Relaxed surfaces of Ti2AlB6 (P6/mmm)

Miller indices refer to the conventional cell with roughly a = 5.2 Å, c = 3.2 Å. A slab's termination, or an adsorbate's site, needn't be the most stable one. Unless it was free, the lattice is the bulk crystal's, which may come from another functional.

A (11-21) slab (5 Al, 30 B and 10 Ti atoms), relaxed in RPBE:
45
Lattice="6.1834 0 0 -0.5299 6.1606 0 0 0 23.5618" pbc="T T F"
B 5.58 3.836 7.433
B 3.344 5.888 7.433
B 1.692 1.843 7.479
Al 5.58 6.08 7.611
Ti 3.941 2.035 7.74
Ti 1.69 4.101 7.74
B 2.358 0.328 7.929
B 0.124 2.378 7.929
B 4.032 4.394 7.949
B 5.547 1.553 9.379
B 3.295 3.591 9.379
B 1.072 5.66 9.379
Al 1.692 1.844 9.76
Ti 5.638 3.918 9.772
Ti 3.42 5.953 9.772
B 0.108 0.118 10.061
B 4.052 2.162 10.071
B 1.807 4.222 10.071
B 3.304 1.356 11.44
B 1.068 3.408 11.44
B 5.022 5.473 11.446
Ti 5.66 1.662 11.781
Al 3.416 3.722 11.781
Ti 1.171 5.782 11.781
B 1.809 1.971 12.116
B 5.764 4.036 12.122
B 3.527 6.088 12.122
B 1.07 1.166 13.501
B 5.024 3.222 13.49
B 2.779 5.282 13.49
Ti 3.411 1.492 13.79
Ti 1.194 3.526 13.79
Al 5.139 5.6 13.801
B 5.759 1.785 14.182
B 3.536 3.853 14.183
B 1.284 5.891 14.182
B 5.003 0.956 15.633
B 2.799 3.05 15.613
B 0.524 5.067 15.633
Ti 5.141 3.343 15.822
Ti 2.891 5.409 15.822
Al 1.252 1.364 15.951
B 3.488 1.556 16.129
B 1.252 3.608 16.129
B 5.14 5.601 16.083

A (11-21) slab with Cl added as an adsorbate (5 Al, 30 B, 1 Cl and 10 Ti atoms), relaxed in RPBE with the first 24 atoms held:
46
Lattice="6.1834 0 0 -0.5299 6.1606 0 0 0 23.5618" pbc="T T F"
B 1.692 1.843 6.229
B 5.58 3.836 6.183
B 3.344 5.888 6.183
Al 5.58 6.08 6.361
Ti 3.941 2.035 6.49
Ti 1.69 4.101 6.49
B 2.358 0.328 6.679
B 0.124 2.378 6.679
B 4.032 4.394 6.699
B 5.547 1.553 8.129
B 3.295 3.591 8.129
B 1.072 5.66 8.129
Al 1.692 1.844 8.51
Ti 5.638 3.918 8.522
Ti 3.42 5.953 8.522
B 0.108 0.118 8.811
B 4.052 2.162 8.821
B 1.807 4.222 8.821
B 3.304 1.356 10.19
B 1.068 3.408 10.19
B 5.022 5.473 10.196
Ti 5.66 1.662 10.531
Al 3.416 3.722 10.531
Ti 1.171 5.782 10.531
B 1.809 1.972 10.865
B 5.761 4.031 10.87
B 3.523 6.086 10.87
B 1.069 1.165 12.248
B 5.029 3.227 12.255
B 2.784 5.287 12.255
Ti 3.409 1.489 12.543
Ti 1.19 3.524 12.543
Al 5.13 5.591 12.579
B 5.761 1.771 12.928
B 3.538 3.855 12.946
B 1.271 5.892 12.928
B 2.788 3.038 14.342
B 5.009 0.991 14.368
B 0.558 5.076 14.368
Ti 5.135 3.315 14.57
Ti 2.862 5.401 14.569
Al 1.274 1.388 14.72
B 3.492 1.558 14.883
B 1.253 3.613 14.883
B 5.272 5.745 14.93
Cl 4.563 4.973 16.55

A (11-21) slab with Cl added as an adsorbate (5 Al, 30 B, 1 Cl and 10 Ti atoms), relaxed in RPBE with the first 24 atoms held:
46
Lattice="6.1834 0 0 -0.5299 6.1606 0 0 0 23.5618" pbc="T T F"
B 1.692 1.843 6.229
B 5.58 3.836 6.183
B 3.344 5.888 6.183
Al 5.58 6.08 6.361
Ti 3.941 2.035 6.49
Ti 1.69 4.101 6.49
B 2.358 0.328 6.679
B 0.124 2.378 6.679
B 4.032 4.394 6.699
B 5.547 1.553 8.129
B 3.295 3.591 8.129
B 1.072 5.66 8.129
Al 1.692 1.844 8.51
Ti 5.638 3.918 8.522
Ti 3.42 5.953 8.522
B 0.108 0.118 8.811
B 4.052 2.162 8.821
B 1.807 4.222 8.821
B 3.304 1.356 10.19
B 1.068 3.408 10.19
B 5.022 5.473 10.196
Ti 5.66 1.662 10.531
Al 3.416 3.722 10.531
Ti 1.171 5.782 10.531
B 1.809 1.975 10.869
B 5.766 4.036 10.879
B 3.528 6.086 10.868
B 1.073 1.163 12.243
B 5.018 3.223 12.246
B 2.78 5.281 12.232
Ti 3.429 1.493 12.525
Al 5.125 5.602 12.547
Ti 1.175 3.514 12.587
B 3.511 3.849 12.921
B 1.286 5.879 12.909
B 5.776 1.799 12.965
B 4.998 0.981 14.359
B 2.795 3.064 14.37
B 0.546 5.119 14.378
Ti 2.94 5.446 14.547
Al 1.325 1.225 14.591
Ti 5.085 3.395 14.56
B 5.17 5.643 14.845
B 3.489 1.581 14.883
B 1.344 3.761 14.982
Cl 0.559 2.92 16.541

A (11-21) slab with Cl added as an adsorbate (5 Al, 30 B, 1 Cl and 10 Ti atoms), relaxed in RPBE with the first 24 atoms held:
46
Lattice="6.1834 0 0 -0.5299 6.1606 0 0 0 23.5618" pbc="T T F"
B 1.692 1.843 6.229
B 5.58 3.836 6.183
B 3.344 5.888 6.183
Al 5.58 6.08 6.361
Ti 3.941 2.035 6.49
Ti 1.69 4.101 6.49
B 2.358 0.328 6.679
B 0.124 2.378 6.679
B 4.032 4.394 6.699
B 5.547 1.553 8.129
B 3.295 3.591 8.129
B 1.072 5.66 8.129
Al 1.692 1.844 8.51
Ti 5.638 3.918 8.522
Ti 3.42 5.953 8.522
B 0.108 0.118 8.811
B 4.052 2.162 8.821
B 1.807 4.222 8.821
B 3.304 1.356 10.19
B 1.068 3.408 10.19
B 5.022 5.473 10.196
Ti 5.66 1.662 10.531
Al 3.416 3.722 10.531
Ti 1.171 5.782 10.531
B 1.805 1.967 10.865
B 5.763 4.036 10.876
B 3.527 6.088 10.876
B 5.022 3.215 12.246
B 2.773 5.28 12.246
B 1.073 1.17 12.253
Ti 3.404 1.49 12.535
Ti 1.193 3.519 12.535
Al 5.163 5.626 12.559
B 5.773 1.787 12.945
B 3.536 3.853 12.942
B 1.285 5.905 12.945
B 5.001 0.951 14.368
B 2.781 3.03 14.369
B 0.519 5.064 14.368
Ti 5.142 3.336 14.591
Ti 2.883 5.409 14.591
B 5.14 5.601 14.823
B 3.476 1.535 14.861
B 1.232 3.595 14.861
Al 1.325 1.444 15.485
Cl 0.941 1.025 17.565

A (11-21) slab with OH added as an adsorbate (5 Al, 30 B, 1 H, 1 O and 10 Ti atoms), relaxed in RPBE with the first 24 atoms held:
47
Lattice="6.1834 0 0 -0.5299 6.1606 0 0 0 23.5618" pbc="T T F"
B 1.692 1.843 6.229
B 5.58 3.836 6.183
B 3.344 5.888 6.183
Al 5.58 6.08 6.361
Ti 3.941 2.035 6.49
Ti 1.69 4.101 6.49
B 2.358 0.328 6.679
B 0.124 2.378 6.679
B 4.032 4.394 6.699
B 5.547 1.553 8.129
B 3.295 3.591 8.129
B 1.072 5.66 8.129
Al 1.692 1.844 8.51
Ti 5.638 3.918 8.522
Ti 3.42 5.953 8.522
B 0.108 0.118 8.811
B 4.052 2.162 8.821
B 1.807 4.222 8.821
B 3.304 1.356 10.19
B 1.068 3.408 10.19
B 5.022 5.473 10.196
Ti 5.66 1.662 10.531
Al 3.416 3.722 10.531
Ti 1.171 5.782 10.531
B 1.81 1.971 10.87
B 5.763 4.036 10.868
B 3.527 6.091 10.875
B 1.066 1.168 12.249
B 5.028 3.221 12.235
B 2.781 5.278 12.241
Ti 1.193 3.541 12.528
Ti 3.403 1.474 12.576
Al 5.142 5.587 12.551
B 5.751 1.782 12.921
B 3.534 3.832 12.904
B 1.298 5.909 12.973
B 2.813 3.055 14.33
B 5.045 0.979 14.394
B 0.544 5.048 14.356
Ti 5.165 3.391 14.546
Ti 2.946 5.348 14.547
Al 1.109 1.409 14.638
B 3.598 1.656 14.946
B 1.281 3.603 14.889
B 5.175 5.628 14.859
O 2.696 0.854 15.927
H 2.806 1.057 16.873

A (11-21) slab with OH added as an adsorbate (5 Al, 30 B, 1 H, 1 O and 10 Ti atoms), relaxed in RPBE with the first 24 atoms held:
47
Lattice="6.1834 0 0 -0.5299 6.1606 0 0 0 23.5618" pbc="T T F"
B 1.692 1.843 6.229
B 5.58 3.836 6.183
B 3.344 5.888 6.183
Al 5.58 6.08 6.361
Ti 3.941 2.035 6.49
Ti 1.69 4.101 6.49
B 2.358 0.328 6.679
B 0.124 2.378 6.679
B 4.032 4.394 6.699
B 5.547 1.553 8.129
B 3.295 3.591 8.129
B 1.072 5.66 8.129
Al 1.692 1.844 8.51
Ti 5.638 3.918 8.522
Ti 3.42 5.953 8.522
B 0.108 0.118 8.811
B 4.052 2.162 8.821
B 1.807 4.222 8.821
B 3.304 1.356 10.19
B 1.068 3.408 10.19
B 5.022 5.473 10.196
Ti 5.66 1.662 10.531
Al 3.416 3.722 10.531
Ti 1.171 5.782 10.531
B 1.81 1.972 10.865
B 5.761 4.033 10.872
B 3.525 6.086 10.872
B 1.069 1.165 12.247
B 5.029 3.225 12.253
B 2.783 5.287 12.253
Ti 3.409 1.489 12.545
Ti 1.191 3.524 12.545
Al 5.128 5.587 12.588
B 5.763 1.772 12.924
B 3.536 3.854 12.947
B 1.271 5.893 12.924
B 2.785 3.036 14.348
B 5.011 0.995 14.357
B 0.561 5.078 14.357
Ti 5.133 3.316 14.563
Ti 2.864 5.398 14.563
Al 1.273 1.387 14.707
B 3.495 1.556 14.893
B 1.251 3.616 14.893
B 5.263 5.736 14.927
O 4.563 4.972 16.038
H 4.785 5.224 16.95

A (11-21) slab with OH added as an adsorbate (5 Al, 30 B, 1 H, 1 O and 10 Ti atoms), relaxed in RPBE with the first 24 atoms held:
47
Lattice="6.1834 0 0 -0.5299 6.1606 0 0 0 23.5618" pbc="T T F"
B 1.692 1.843 6.229
B 5.58 3.836 6.183
B 3.344 5.888 6.183
Al 5.58 6.08 6.361
Ti 3.941 2.035 6.49
Ti 1.69 4.101 6.49
B 2.358 0.328 6.679
B 0.124 2.378 6.679
B 4.032 4.394 6.699
B 5.547 1.553 8.129
B 3.295 3.591 8.129
B 1.072 5.66 8.129
Al 1.692 1.844 8.51
Ti 5.638 3.918 8.522
Ti 3.42 5.953 8.522
B 0.108 0.118 8.811
B 4.052 2.162 8.821
B 1.807 4.222 8.821
B 3.304 1.356 10.19
B 1.068 3.408 10.19
B 5.022 5.473 10.196
Ti 5.66 1.662 10.531
Al 3.416 3.722 10.531
Ti 1.171 5.782 10.531
B 1.811 1.976 10.867
B 5.763 4.036 10.881
B 3.529 6.087 10.868
B 1.068 1.16 12.229
B 2.786 5.28 12.234
B 5.016 3.223 12.25
Ti 3.431 1.494 12.537
Al 5.12 5.597 12.546
Ti 1.177 3.514 12.58
B 3.51 3.845 12.93
B 1.283 5.867 12.893
B 5.773 1.804 12.969
B 0.541 5.107 14.341
B 5.002 0.987 14.391
B 2.782 3.067 14.39
Al 1.325 1.197 14.508
Ti 2.941 5.443 14.544
Ti 5.087 3.391 14.585
B 5.172 5.641 14.844
B 3.473 1.582 14.907
B 1.322 3.765 15.035
O 0.552 3.205 16.175
H 1 2.513 16.697
